Relaxed structures: Fm-3m Au(111) on P63/mmc Ru(10-11)

7 cells of Au(111) on 4 of Ru(10-11), with [1-21] along [2-1-1-3]; the film is strained by +3.3% and −0.8% in the plane and −1.7% along its normal. The learned potential PET-MAD placed the film on the substrate, for up to three pairs of terminations. DFT then relaxed up to 6 Å on each side of the interface, with the rest of the substrate held and the rest of the film rigid, and the same atoms of each slab alone.

The strained slab of Fm-3m Au(111) alone (Au35), relaxed in r2SCAN+rVV10:
35
Lattice="1.3496 4.8653 0 -9.4471 4.8653 0 0 0 23.04" pbc="T T F"
Au -0.124 2.957 6.861
Au -3.015 3.653 6.862
Au -5.909 4.346 6.861
Au -8.8 5.041 6.862
Au -0.895 5.738 6.861
Au -3.788 6.432 6.862
Au -6.68 7.126 6.861
Au -0.614 1.314 9.21
Au -3.506 2.009 9.209
Au -1.385 4.095 9.21
Au -4.278 4.788 9.209
Au -7.169 5.484 9.21
Au -5.049 7.569 9.21
Au -7.94 8.264 9.21
Au -1.867 2.454 11.52
Au -4.759 3.149 11.52
Au 0.253 4.539 11.52
Au -2.639 5.234 11.52
Au -5.531 5.929 11.52
Au -8.422 6.624 11.52
Au -6.302 8.709 11.52
Au -0.21 2.916 13.845
Au -3.102 3.611 13.845
Au -5.994 4.306 13.845
Au -8.886 5.001 13.845
Au -0.981 5.696 13.845
Au -3.873 6.391 13.845
Au -6.765 7.086 13.845
Au -0.674 1.288 16.222
Au -3.566 1.983 16.222
Au -1.445 4.068 16.222
Au -4.337 4.763 16.222
Au -7.229 5.458 16.222
Au -5.108 7.543 16.222
Au -8 8.238 16.222
